Relaxed point defects in MoSc3N4 (I-43m)

Each is one defect in a periodic cell, named by the atoms that it adds and removes. Nearby atoms may have rearranged, and its site needn't be the most stable one. Unless it was free, the lattice is the bulk crystal's, which may come from another functional.

Sc in place of one Mo atom (Mo15N64Sc49, charge -1, atomic moments summing to 1.8 μB), loosely relaxed in r2SCAN:
128
Lattice="-8.8646 -8.8646 0 -8.8646 0 -8.8646 0 -8.8646 -8.8646" pbc="T T T"
Mo -9.9 -9.904 -16.772
Sc -16.635 -16.637 -16.612
Sc -14.394 -14.393 -16.616
Sc -12.163 -12.163 -16.632
N -9.967 -9.966 -14.458
Sc -14.394 -16.62 -14.399
Sc -16.62 -14.394 -14.4
N -14.435 -14.435 -14.434
Sc -9.964 -12.177 -14.422
N -12.15 -12.15 -14.446
Sc -12.177 -9.964 -14.422
Sc -7.746 -9.983 -14.413
N -7.755 -7.754 -14.386
Sc -9.982 -7.747 -14.413
Mo -12.318 -14.269 -14.268
Mo -14.27 -12.316 -14.268
Mo -14.28 -14.28 -12.311
Mo -12.313 -12.312 -12.319
Sc -12.179 -16.628 -12.177
Sc -9.97 -14.414 -12.179
Sc -16.628 -12.178 -12.176
N -10.016 -12.209 -12.212
Sc -7.762 -12.179 -12.18
Sc -14.414 -9.97 -12.179
N -12.208 -10.016 -12.211
Sc -9.986 -9.986 -12.198
N -7.779 -9.958 -12.15
Sc -5.558 -9.971 -12.182
Sc -12.179 -7.763 -12.18
N -9.957 -7.78 -12.151
Sc -7.744 -7.744 -12.183
N -5.518 -7.714 -12.199
Sc -9.971 -5.558 -12.182
N -7.714 -5.518 -12.198
N -12.152 -14.442 -12.149
N -14.443 -12.153 -12.148
Sc -12.179 -14.417 -9.964
N -9.965 -14.447 -9.969
Sc -7.748 -14.403 -9.983
Sc -14.418 -12.178 -9.963
N -12.207 -12.206 -10.013
Sc -9.986 -12.2 -9.984
Sc -5.558 -12.181 -9.967
N -7.775 -12.148 -9.961
N -14.447 -9.964 -9.969
Sc -12.2 -9.986 -9.984
N -10.013 -10.012 -10.017
N -5.589 -9.96 -9.961
Sc -3.344 -9.997 -9.999
N -12.149 -7.775 -9.961
N -3.297 -7.778 -9.964
Sc -14.403 -7.748 -9.983
N -7.718 -7.718 -10.002
Sc -5.535 -7.748 -9.978
Sc -12.181 -5.557 -9.967
N -9.961 -5.589 -9.961
Sc -7.748 -5.533 -9.977
N -5.526 -5.525 -10.011
Sc -9.997 -3.344 -9.998
N -7.779 -3.296 -9.963
Mo -9.896 -16.782 -9.917
Mo -16.786 -9.893 -9.911
Mo -7.89 -9.842 -9.841
Mo -9.843 -7.889 -9.842
Mo -9.846 -9.847 -7.893
Mo -7.878 -7.877 -7.884
N -7.755 -14.383 -7.758
Sc -12.181 -12.181 -7.765
N -9.959 -12.143 -7.78
N -12.144 -9.96 -7.779
N -3.32 -9.958 -7.778
N -14.384 -7.755 -7.759
N -5.586 -7.77 -7.774
Sc -3.286 -7.777 -7.761
N -7.769 -5.588 -7.773
Sc -5.555 -5.554 -7.761
N -9.957 -3.319 -7.779
Sc -7.777 -3.284 -7.761
Sc -9.976 -14.415 -7.749
Sc -7.741 -12.185 -7.747
N -5.52 -12.201 -7.716
Sc -14.414 -9.977 -7.748
N -7.72 -9.999 -7.719
Sc -5.526 -9.983 -7.746
Sc -12.184 -7.741 -7.747
N -10 -7.72 -7.72
N -1.093 -7.717 -7.741
N -12.2 -5.521 -7.717
Sc -9.983 -5.525 -7.746
N -3.342 -5.525 -7.718
N -5.524 -3.343 -7.717
N -7.714 -1.094 -7.737
Sc -9.967 -12.18 -5.565
Sc -12.179 -9.966 -5.565
N -9.959 -9.958 -5.587
N -7.769 -7.769 -5.581
Sc -5.55 -7.764 -5.563
N -5.582 -5.581 -5.583
Sc -7.764 -5.549 -5.563
N -3.288 -3.289 -5.585
N -7.714 -12.194 -5.518
Sc -7.745 -9.98 -5.54
N -5.525 -10.014 -5.522
N -12.195 -7.714 -5.518
Sc -9.981 -7.745 -5.542
N -3.333 -7.717 -5.532
N -10.014 -5.525 -5.522
N -1.155 -5.522 -5.524
N -7.718 -3.333 -5.531
N -5.522 -1.155 -5.523
Mo -3.456 -5.413 -5.416
Mo -5.413 -3.454 -5.418
Mo -5.419 -5.42 -3.458
Mo -3.457 -3.457 -3.465
N -1.156 -3.351 -3.353
N -3.351 -1.155 -3.353
Sc -9.997 -9.996 -3.34
N -7.781 -9.956 -3.299
N -9.956 -7.781 -3.299
Sc -7.753 -7.753 -3.318
N -5.527 -7.717 -3.341
N -3.291 -5.581 -3.289
N -7.718 -5.527 -3.34
N -5.581 -3.292 -3.289
N -5.526 -5.525 -1.154
N -3.348 -3.348 -1.156
N -1.179 -1.177 -1.173
N -7.742 -7.741 -1.095

Sc in place of one Mo atom (Mo15N64Sc49, charge -3), loosely relaxed in r2SCAN:
128
Lattice="-8.8646 -8.8646 0 -8.8646 0 -8.8646 0 -8.8646 -8.8646" pbc="T T T"
Sc -16.654 -16.655 -16.665
Mo -9.912 -9.913 -16.747
Sc -14.402 -14.401 -16.622
Sc -12.16 -12.16 -16.632
Sc -14.404 -16.625 -14.409
Sc -16.626 -14.404 -14.41
N -14.439 -14.438 -14.441
Sc -9.956 -12.178 -14.425
N -12.148 -12.148 -14.448
Sc -12.178 -9.955 -14.424
N -9.972 -9.971 -14.44
Sc -7.75 -9.98 -14.434
Sc -9.978 -7.75 -14.435
N -7.754 -7.753 -14.375
Mo -12.322 -14.268 -14.268
Mo -14.269 -12.32 -14.27
Mo -14.277 -14.279 -12.322
Mo -12.312 -12.313 -12.321
Sc -12.162 -16.629 -12.161
Sc -9.962 -14.419 -12.176
Sc -16.628 -12.163 -12.161
N -10.014 -12.209 -12.211
Sc -7.761 -12.181 -12.182
Sc -14.42 -9.963 -12.178
N -12.209 -10.014 -12.21
Sc -9.981 -9.98 -12.201
Sc -5.56 -9.964 -12.182
Sc -12.181 -7.762 -12.182
Sc -7.742 -7.743 -12.194
N -5.52 -7.714 -12.207
Sc -9.963 -5.56 -12.181
N -7.714 -5.52 -12.205
N -12.151 -14.442 -12.149
N -14.442 -12.152 -12.15
N -7.778 -9.958 -12.149
N -9.959 -7.778 -12.148
Sc -12.178 -14.42 -9.96
N -9.972 -14.442 -9.971
Sc -7.747 -14.425 -9.985
Sc -14.42 -12.178 -9.961
N -12.207 -12.206 -10.014
Sc -9.982 -12.2 -9.984
Sc -5.559 -12.181 -9.966
N -7.775 -12.145 -9.96
N -14.443 -9.972 -9.971
Sc -12.201 -9.981 -9.983
N -10.014 -10.013 -10.017
N -5.588 -9.961 -9.96
Sc -3.331 -9.991 -9.993
N -12.145 -7.774 -9.96
N -3.331 -7.772 -9.965
Sc -14.425 -7.747 -9.982
N -7.719 -7.718 -10.009
Sc -5.527 -7.747 -9.981
Sc -12.181 -5.559 -9.966
N -9.962 -5.588 -9.959
Sc -7.748 -5.525 -9.978
N -5.524 -5.523 -10.015
Sc -9.991 -3.33 -9.993
N -7.772 -3.33 -9.964
Mo -9.905 -16.746 -9.906
Mo -16.749 -9.903 -9.904
Mo -7.891 -9.842 -9.84
Mo -9.842 -7.89 -9.841
Mo -9.847 -9.846 -7.891
Mo -7.882 -7.881 -7.891
Sc -9.975 -14.43 -7.752
N -7.757 -14.376 -7.757
Sc -12.18 -12.181 -7.764
N -9.96 -12.146 -7.78
N -12.147 -9.962 -7.778
N -3.332 -9.96 -7.776
N -14.378 -7.756 -7.757
N -5.598 -7.769 -7.774
Sc -3.264 -7.779 -7.779
N -7.769 -5.598 -7.775
Sc -5.558 -5.557 -7.764
N -9.96 -3.33 -7.777
Sc -7.778 -3.266 -7.777
Sc -7.742 -12.189 -7.746
N -5.52 -12.203 -7.717
Sc -14.43 -9.974 -7.75
N -7.722 -9.999 -7.714
Sc -5.53 -9.98 -7.744
Sc -12.189 -7.743 -7.745
N -10 -7.722 -7.715
N -1.099 -7.719 -7.718
N -12.203 -5.521 -7.718
Sc -9.979 -5.529 -7.744
N -3.343 -5.524 -7.716
N -5.523 -3.342 -7.714
N -7.719 -1.099 -7.717
Sc -9.961 -12.18 -5.564
Sc -12.18 -9.961 -5.562
N -9.961 -9.961 -5.585
N -7.768 -7.769 -5.595
Sc -5.556 -7.763 -5.558
Sc -7.762 -5.556 -5.558
N -5.582 -5.582 -5.585
N -3.286 -3.287 -5.585
N -7.714 -12.2 -5.521
Sc -7.746 -9.976 -5.526
N -5.524 -10.014 -5.521
N -12.201 -7.714 -5.521
Sc -9.978 -7.746 -5.526
N -3.338 -7.714 -5.527
N -10.014 -5.523 -5.52
N -1.155 -5.52 -5.519
N -7.714 -3.338 -5.526
N -5.52 -1.156 -5.519
Mo -3.455 -5.414 -5.415
Mo -5.412 -3.456 -5.414
Mo -5.414 -5.417 -3.462
Mo -3.456 -3.456 -3.465
N -1.157 -3.347 -3.35
Sc -9.991 -9.989 -3.329
N -7.776 -9.96 -3.332
N -9.959 -7.775 -3.332
Sc -7.776 -7.775 -3.263
N -5.522 -7.712 -3.345
N -3.286 -5.581 -3.287
N -7.713 -5.523 -3.345
N -5.581 -3.287 -3.287
N -3.348 -1.157 -3.349
N -5.52 -5.518 -1.158
N -3.346 -3.345 -1.155
N -1.165 -1.163 -1.165
N -7.714 -7.714 -1.1

Sc in place of one Mo atom (Mo15N64Sc49, charge +2, atomic moments summing to 0.9 μB), loosely relaxed in r2SCAN:
128
Lattice="-8.8646 -8.8646 0 -8.8646 0 -8.8646 0 -8.8646 -8.8646" pbc="T T T"
Mo -9.912 -9.921 -16.766
Sc -16.572 -16.574 -16.57
Sc -14.377 -14.376 -16.61
Sc -12.179 -12.177 -16.624
N -9.958 -9.959 -14.465
Sc -14.378 -16.61 -14.379
Sc -16.611 -14.378 -14.38
N -14.425 -14.424 -14.427
Sc -9.969 -12.177 -14.412
N -12.148 -12.148 -14.443
Sc -12.177 -9.969 -14.413
Sc -7.741 -9.985 -14.388
N -7.755 -7.754 -14.405
Sc -9.985 -7.743 -14.388
Mo -12.303 -14.269 -14.265
Mo -14.27 -12.302 -14.267
Mo -14.276 -14.276 -12.305
Mo -12.308 -12.309 -12.32
Sc -12.183 -16.624 -12.178
Sc -9.971 -14.404 -12.173
Sc -16.625 -12.18 -12.177
N -10.017 -12.207 -12.207
Sc -7.757 -12.173 -12.174
Sc -14.405 -9.971 -12.172
N -12.206 -10.016 -12.206
Sc -9.987 -9.986 -12.193
Sc -5.553 -9.974 -12.177
Sc -12.172 -7.758 -12.173
Sc -7.742 -7.742 -12.174
N -5.511 -7.707 -12.188
Sc -9.973 -5.554 -12.177
N -7.708 -5.509 -12.186
N -12.149 -14.439 -12.145
N -14.439 -12.15 -12.146
N -7.777 -9.954 -12.148
N -9.954 -7.778 -12.148
N -9.954 -14.453 -9.956
Sc -12.174 -14.408 -9.967
Sc -7.741 -14.381 -9.985
Sc -14.407 -12.172 -9.967
N -12.203 -12.202 -10.014
Sc -9.987 -12.19 -9.986
Sc -5.554 -12.178 -9.968
N -7.773 -12.148 -9.956
N -14.45 -9.953 -9.955
Sc -12.189 -9.987 -9.986
N -10.007 -10.006 -10.012
N -5.582 -9.954 -9.954
Sc -3.356 -10.003 -9.996
N -12.148 -7.772 -9.955
N -3.243 -7.779 -9.954
Sc -14.38 -7.742 -9.984
N -7.716 -7.716 -9.994
Sc -5.535 -7.739 -9.979
Sc -12.178 -5.555 -9.967
N -9.954 -5.582 -9.954
Sc -7.74 -5.535 -9.978
N -5.522 -5.519 -10.006
Sc -10.005 -3.354 -9.996
N -7.782 -3.233 -9.952
Mo -9.879 -16.791 -9.906
Mo -16.805 -9.877 -9.895
Mo -7.885 -9.841 -9.842
Mo -9.841 -7.883 -9.843
Mo -9.844 -9.846 -7.888
Mo -7.875 -7.874 -7.877
N -7.755 -14.402 -7.754
Sc -12.172 -12.172 -7.762
N -9.952 -12.147 -7.776
N -12.146 -9.953 -7.774
N -3.278 -9.951 -7.775
N -14.401 -7.754 -7.754
N -5.568 -7.769 -7.771
N -1.082 -7.779 -7.804
N -7.768 -5.568 -7.77
Sc -5.549 -5.549 -7.76
N -9.95 -3.274 -7.778
N -7.767 -1.084 -7.799
Sc -9.984 -14.383 -7.748
Sc -7.742 -12.173 -7.742
N -5.515 -12.191 -7.71
Sc -14.383 -9.984 -7.746
N -7.718 -9.994 -7.716
Sc -5.537 -9.982 -7.74
Sc -12.173 -7.741 -7.742
N -9.995 -7.719 -7.716
Sc -3.342 -7.746 -7.739
N -12.19 -5.514 -7.709
Sc -9.981 -5.536 -7.74
N -3.33 -5.527 -7.715
Sc -7.743 -3.341 -7.735
N -5.525 -3.332 -7.716
Sc -9.97 -12.175 -5.555
Sc -12.175 -9.969 -5.555
N -9.954 -9.954 -5.579
N -7.767 -7.767 -5.571
Sc -5.548 -7.76 -5.552
N -5.576 -5.575 -5.578
Sc -7.759 -5.548 -5.552
N -3.288 -3.288 -5.58
N -7.71 -12.185 -5.508
Sc -7.743 -9.981 -5.536
N -5.527 -10.009 -5.517
N -12.186 -7.709 -5.508
Sc -9.981 -7.742 -5.536
N -3.325 -7.713 -5.533
N -10.01 -5.525 -5.517
N -1.146 -5.527 -5.526
N -7.714 -3.325 -5.532
N -5.526 -1.146 -5.525
Mo -3.452 -5.408 -5.408
Mo -5.409 -3.449 -5.412
Mo -3.452 -3.452 -3.46
Sc -7.727 -7.727 -3.356
Mo -5.418 -5.421 -3.449
Sc -10.004 -10.004 -3.342
N -5.526 -7.716 -3.33
N -3.29 -5.576 -3.286
N -7.717 -5.528 -3.329
N -5.575 -3.291 -3.287
N -1.15 -3.35 -3.347
N -3.349 -1.15 -3.347
N -7.786 -9.947 -3.232
N -9.947 -7.785 -3.236
N -3.347 -3.346 -1.15
N -1.181 -1.173 -1.154
N -7.776 -7.781 -1.1
N -5.527 -5.526 -1.144

Sc in place of one Mo atom (Mo15N64Sc49, charge -2, atomic moments summing to 0.9 μB), loosely relaxed in r2SCAN:
128
Lattice="-8.8646 -8.8646 0 -8.8646 0 -8.8646 0 -8.8646 -8.8646" pbc="T T T"
Mo -9.92 -9.934 -16.75
Sc -16.638 -16.637 -16.652
Sc -14.397 -14.396 -16.616
Sc -12.163 -12.163 -16.627
Sc -14.399 -16.621 -14.404
Sc -16.623 -14.4 -14.405
N -14.438 -14.436 -14.435
N -12.151 -12.15 -14.443
Sc -9.963 -12.181 -14.42
Sc -12.181 -9.961 -14.421
N -9.972 -9.972 -14.45
Sc -7.75 -9.979 -14.427
Sc -9.977 -7.752 -14.432
N -7.752 -7.752 -14.381
Mo -12.322 -14.27 -14.265
Mo -14.272 -12.318 -14.265
Mo -14.278 -14.278 -12.313
Mo -12.314 -12.313 -12.316
Sc -12.169 -16.63 -12.169
Sc -9.965 -14.418 -12.178
Sc -16.631 -12.171 -12.171
N -10.016 -12.211 -12.21
Sc -7.761 -12.178 -12.184
Sc -14.418 -9.964 -12.178
N -12.21 -10.015 -12.209
Sc -9.984 -9.984 -12.199
N -7.78 -9.956 -12.152
Sc -5.561 -9.966 -12.185
Sc -12.178 -7.761 -12.184
N -9.956 -7.781 -12.153
Sc -7.741 -7.742 -12.191
N -5.518 -7.712 -12.202
Sc -9.967 -5.562 -12.185
N -7.714 -5.517 -12.2
N -12.151 -14.443 -12.146
N -14.445 -12.15 -12.145
Sc -12.177 -14.421 -9.958
N -9.966 -14.449 -9.97
Sc -7.739 -14.408 -9.985
Sc -14.42 -12.177 -9.958
N -12.207 -12.207 -10.01
Sc -9.984 -12.199 -9.983
Sc -5.558 -12.178 -9.965
N -7.775 -12.143 -9.962
N -14.448 -9.964 -9.969
Sc -12.198 -9.983 -9.983
N -10.011 -10.012 -10.017
N -5.587 -9.959 -9.962
Sc -3.341 -9.997 -9.996
N -12.143 -7.774 -9.962
N -3.309 -7.776 -9.964
Sc -14.407 -7.738 -9.984
N -7.716 -7.716 -10.007
Sc -5.528 -7.746 -9.978
Sc -12.178 -5.558 -9.965
N -9.959 -5.589 -9.962
Sc -7.747 -5.53 -9.976
N -5.524 -5.522 -10.009
Sc -9.999 -3.341 -9.995
N -7.778 -3.304 -9.963
Mo -9.878 -16.781 -9.917
Mo -16.791 -9.876 -9.904
Mo -7.888 -9.842 -9.843
Mo -9.841 -7.889 -9.843
Mo -9.845 -9.848 -7.892
Mo -7.878 -7.879 -7.89
Sc -9.973 -14.425 -7.754
N -7.757 -14.377 -7.756
Sc -12.181 -12.18 -7.761
N -9.959 -12.147 -7.78
Sc -14.419 -9.974 -7.751
N -12.145 -9.96 -7.779
N -3.33 -9.961 -7.775
N -14.377 -7.758 -7.757
N -5.591 -7.772 -7.776
Sc -3.272 -7.784 -7.773
N -7.77 -5.592 -7.775
Sc -5.557 -5.557 -7.76
N -9.961 -3.334 -7.776
Sc -7.784 -3.274 -7.767
Sc -7.741 -12.184 -7.747
N -5.522 -12.203 -7.714
N -7.721 -9.998 -7.718
Sc -5.529 -9.983 -7.745
Sc -12.184 -7.741 -7.746
N -9.998 -7.723 -7.718
N -1.087 -7.733 -7.738
N -12.203 -5.522 -7.715
Sc -9.983 -5.531 -7.745
N -3.341 -5.525 -7.714
N -5.524 -3.343 -7.714
N -7.722 -1.088 -7.733
Sc -9.965 -12.181 -5.564
Sc -12.181 -9.963 -5.564
N -9.96 -9.96 -5.587
N -7.769 -7.769 -5.593
Sc -5.555 -7.763 -5.561
Sc -7.764 -5.555 -5.56
N -5.583 -5.582 -5.583
N -3.288 -3.288 -5.583
N -7.716 -12.196 -5.519
Sc -7.747 -9.976 -5.533
N -5.527 -10.014 -5.521
N -12.198 -7.714 -5.52
Sc -9.978 -7.746 -5.533
N -3.336 -7.715 -5.532
N -10.015 -5.526 -5.522
N -1.156 -5.524 -5.526
N -7.717 -3.336 -5.531
N -5.523 -1.156 -5.525
Mo -3.457 -5.414 -5.415
Mo -5.415 -3.455 -5.415
Mo -5.416 -5.418 -3.458
Mo -3.456 -3.455 -3.462
N -1.157 -3.352 -3.351
N -3.352 -1.156 -3.351
Sc -9.998 -9.996 -3.336
N -7.782 -9.957 -3.31
N -9.958 -7.782 -3.317
Sc -7.763 -7.758 -3.285
N -5.522 -7.714 -3.346
N -3.287 -5.58 -3.288
N -7.715 -5.522 -3.344
N -5.581 -3.288 -3.288
N -5.517 -5.516 -1.154
N -3.348 -3.347 -1.152
N -1.184 -1.178 -1.165
N -7.7 -7.703 -1.107

Sc in place of one N atom (Mo16N63Sc49, charge +2), relaxed in r2SCAN:
128
Lattice="-8.8646 -8.8646 0 -8.8646 0 -8.8646 0 -8.8646 -8.8646" pbc="T T T"
Sc -14.248 -14.233 -16.982
Mo -16.764 -16.767 -16.777
Mo -9.833 -9.837 -16.743
Sc -12.139 -12.134 -16.641
Sc -15.109 -15.104 -15.094
N -12.172 -12.151 -14.48
N -7.706 -7.705 -14.46
Mo -14.3 -12.339 -14.374
Sc -9.972 -12.174 -14.423
Sc -12.181 -9.967 -14.423
Sc -7.754 -9.999 -14.387
N -9.942 -9.939 -14.447
Sc -9.997 -7.753 -14.389
Mo -12.331 -14.256 -14.293
Sc -14.237 -16.973 -14.206
Sc -16.962 -14.218 -14.205
Mo -14.342 -14.38 -12.312
Mo -12.292 -12.337 -12.347
N -12.202 -14.466 -12.177
Sc -9.986 -14.411 -12.181
N -14.425 -12.237 -12.233
N -10.025 -12.212 -12.213
Sc -7.777 -12.175 -12.175
Sc -14.395 -9.99 -12.201
N -12.206 -10.026 -12.215
Sc -9.985 -9.981 -12.191
Sc -12.175 -7.775 -12.176
Sc -7.735 -7.733 -12.178
Sc -12.142 -16.634 -12.136
Sc -16.624 -12.143 -12.143
N -7.777 -9.954 -12.145
Sc -5.548 -10.008 -12.101
N -9.953 -7.777 -12.143
N -5.507 -7.784 -12.134
Sc -10.007 -5.549 -12.101
N -7.787 -5.511 -12.136
Sc -12.188 -14.418 -9.97
Sc -7.759 -14.385 -10.007
Sc -14.402 -12.199 -9.984
N -12.207 -12.212 -10.037
Sc -9.984 -12.19 -9.982
N -7.774 -12.144 -9.954
Sc -5.546 -12.105 -10.006
N -14.438 -9.954 -9.955
Sc -12.19 -9.984 -9.986
N -10.009 -10.008 -10.012
Sc -3.303 -9.968 -9.97
Sc -14.381 -7.761 -10.009
N -12.147 -7.774 -9.952
N -7.72 -7.72 -9.998
Sc -5.533 -7.736 -9.958
Sc -12.108 -5.547 -10.004
Sc -7.733 -5.531 -9.963
N -5.528 -5.529 -9.979
Sc -9.967 -3.306 -9.971
N -7.753 -3.272 -9.953
N -9.947 -14.441 -9.945
N -5.577 -9.948 -9.94
N -3.27 -7.762 -9.943
N -9.95 -5.576 -9.935
Mo -9.833 -16.737 -9.838
Mo -16.735 -9.838 -9.839
Mo -7.895 -9.843 -9.837
Mo -9.839 -7.891 -9.839
Mo -9.843 -9.849 -7.893
Mo -7.871 -7.87 -7.873
Sc -9.998 -14.388 -7.752
Sc -12.173 -12.173 -7.778
N -9.952 -12.141 -7.777
N -5.501 -12.147 -7.766
Sc -14.384 -10.002 -7.757
N -12.144 -9.952 -7.777
N -3.267 -9.936 -7.769
N -5.572 -7.761 -7.755
N -7.767 -5.575 -7.754
N -9.935 -3.268 -7.772
N -7.701 -14.454 -7.707
Sc -7.734 -12.182 -7.728
N -7.719 -9.998 -7.716
Sc -5.533 -9.957 -7.736
N -14.442 -7.7 -7.707
Sc -12.182 -7.731 -7.726
N -9.999 -7.72 -7.717
Sc -3.322 -7.734 -7.736
N -1.134 -7.709 -7.711
N -12.163 -5.503 -7.747
Sc -9.963 -5.529 -7.732
Sc -5.548 -5.545 -7.744
N -3.325 -5.51 -7.712
Sc -7.732 -3.322 -7.739
N -5.51 -3.328 -7.722
N -7.704 -1.137 -7.711
N -9.948 -9.94 -5.575
N -7.764 -7.755 -5.573
N -5.571 -5.569 -5.564
N -3.296 -3.292 -5.585
Sc -10.004 -12.103 -5.548
N -7.782 -12.148 -5.511
Sc -12.109 -10.003 -5.548
Sc -7.73 -9.965 -5.531
N -5.52 -9.983 -5.528
N -12.162 -7.764 -5.508
Sc -9.968 -7.731 -5.528
Sc -5.549 -7.747 -5.545
N -3.323 -7.704 -5.514
N -10.003 -5.513 -5.52
Sc -7.75 -5.544 -5.543
N -1.247 -5.495 -5.494
N -7.709 -3.324 -5.518
N -5.5 -1.248 -5.496
Mo -3.442 -5.398 -5.395
Mo -5.408 -3.438 -5.405
Mo -5.411 -5.408 -3.438
Mo -3.436 -3.438 -3.446
Sc -9.967 -9.969 -3.306
N -7.757 -9.951 -3.271
N -9.941 -7.77 -3.271
Sc -7.733 -7.738 -3.329
N -5.513 -7.721 -3.33
N -3.298 -5.58 -3.29
N -7.714 -5.515 -3.328
N -5.577 -3.298 -3.294
N -1.16 -3.329 -3.328
N -3.327 -1.166 -3.327
N -5.499 -5.498 -1.254
N -3.324 -3.325 -1.165
N -7.706 -7.711 -1.144
N -1.129 -1.131 -1.135

Sc in place of one N atom (Mo16N63Sc49, charge +4, atomic moments summing to 1.8 μB), loosely relaxed in r2SCAN:
128
Lattice="-8.8646 -8.8646 0 -8.8646 0 -8.8646 0 -8.8646 -8.8646" pbc="T T T"
Mo -9.841 -9.848 -16.759
Mo -16.723 -16.74 -16.745
Sc -14.366 -14.419 -16.698
Sc -12.105 -12.163 -16.666
Sc -17.189 -14.567 -14.564
N -12.034 -12.182 -14.502
Mo -14.001 -11.892 -14.461
N -9.936 -9.956 -14.454
N -7.75 -7.731 -14.453
Sc -14.374 -16.709 -14.422
Sc -9.919 -12.178 -14.432
Sc -7.73 -9.992 -14.395
Sc -12.142 -9.941 -14.435
Sc -10.069 -7.844 -14.401
Mo -12.253 -14.317 -14.295
Sc -15.201 -13.843 -13.897
Mo -12.243 -12.295 -12.363
N -14.382 -12.292 -12.309
N -7.754 -5.546 -12.267
Sc -12.117 -16.672 -12.155
N -12.083 -14.467 -12.169
Sc -9.939 -14.427 -12.179
Sc -16.702 -12.151 -12.156
N -9.992 -12.21 -12.211
Sc -7.748 -12.176 -12.172
N -12.196 -10.04 -12.218
Sc -9.971 -9.994 -12.187
Sc -5.541 -9.982 -12.16
Sc -14.429 -9.943 -12.155
Sc -12.182 -7.775 -12.163
N -9.96 -7.788 -12.154
Sc -7.766 -7.735 -12.198
N -7.756 -9.951 -12.148
N -5.481 -7.707 -12.148
Sc -10.029 -5.565 -12.135
Mo -14.084 -14.542 -11.947
N -9.938 -14.45 -9.958
Sc -7.734 -14.39 -9.987
Sc -14.414 -12.176 -9.969
N -12.203 -12.213 -10.038
Sc -9.978 -12.183 -9.994
Sc -5.533 -12.166 -9.976
N -14.45 -9.97 -9.97
Sc -12.186 -9.994 -9.991
N -10.002 -10.008 -10.012
N -5.583 -9.966 -9.952
Sc -3.307 -9.984 -9.981
Sc -14.391 -7.751 -9.98
N -12.144 -7.784 -9.96
N -7.722 -7.725 -10.011
Sc -12.158 -5.565 -9.95
N -9.957 -5.592 -9.959
Sc -7.762 -5.54 -9.979
Sc -9.979 -3.328 -9.983
N -7.758 -3.285 -9.979
Sc -12.15 -14.429 -9.944
N -7.751 -12.144 -9.945
Mo -9.843 -7.891 -9.852
Sc -5.536 -7.777 -9.93
N -3.259 -7.781 -9.941
N -5.541 -5.524 -9.908
Mo -9.835 -16.759 -9.842
Mo -16.744 -9.841 -9.845
Mo -7.877 -9.85 -9.842
Mo -9.849 -9.859 -7.893
Mo -7.88 -7.874 -7.883
Sc -10.068 -14.397 -7.839
Sc -12.185 -12.161 -7.777
N -9.961 -12.15 -7.787
Sc -14.395 -9.989 -7.753
N -12.142 -9.957 -7.784
Sc -5.537 -9.922 -7.784
N -3.255 -9.937 -7.784
N -14.448 -7.756 -7.756
Sc -12.175 -7.751 -7.75
N -5.589 -7.764 -7.757
N -7.779 -5.585 -7.775
N -9.92 -3.279 -7.795
Sc -7.737 -3.323 -7.753
N -7.75 -14.446 -7.728
Sc -7.755 -12.191 -7.725
N -5.462 -12.143 -7.653
N -7.72 -10.003 -7.721
N -9.998 -7.732 -7.73
Sc -3.332 -7.742 -7.744
N -1.139 -7.725 -7.724
N -12.192 -5.532 -7.717
Sc -9.969 -5.545 -7.743
Sc -5.566 -5.543 -7.735
N -3.352 -5.514 -7.702
N -5.517 -3.328 -7.718
N -7.713 -1.136 -7.722
Sc -10.027 -12.129 -5.569
Sc -12.162 -9.952 -5.563
N -9.96 -9.955 -5.589
N -7.783 -7.77 -5.583
Sc -7.764 -5.553 -5.551
N -3.32 -3.268 -5.583
N -7.79 -12.262 -5.534
Sc -7.77 -9.967 -5.542
N -5.557 -9.908 -5.524
N -12.191 -7.717 -5.527
Sc -9.975 -7.74 -5.543
Sc -5.563 -7.73 -5.543
N -3.351 -7.698 -5.515
N -9.983 -5.528 -5.528
N -5.602 -5.545 -5.545
N -1.375 -5.532 -5.53
N -7.683 -3.328 -5.527
N -5.516 -1.134 -5.522
Mo -3.477 -5.386 -5.387
Mo -5.423 -3.433 -5.432
Mo -5.424 -5.447 -3.42
Mo -3.424 -3.448 -3.45
Sc -9.985 -9.98 -3.328
N -7.766 -9.969 -3.283
N -9.932 -7.79 -3.276
Sc -7.743 -7.739 -3.323
N -5.524 -7.719 -3.324
N -3.314 -5.583 -3.268
N -7.691 -5.523 -3.325
N -1.163 -3.351 -3.348
N -5.547 -3.313 -3.309
N -3.33 -1.163 -3.34
N -3.326 -3.341 -1.163
N -7.711 -7.719 -1.139
N -5.515 -5.52 -1.127
N -1.133 -1.144 -1.145
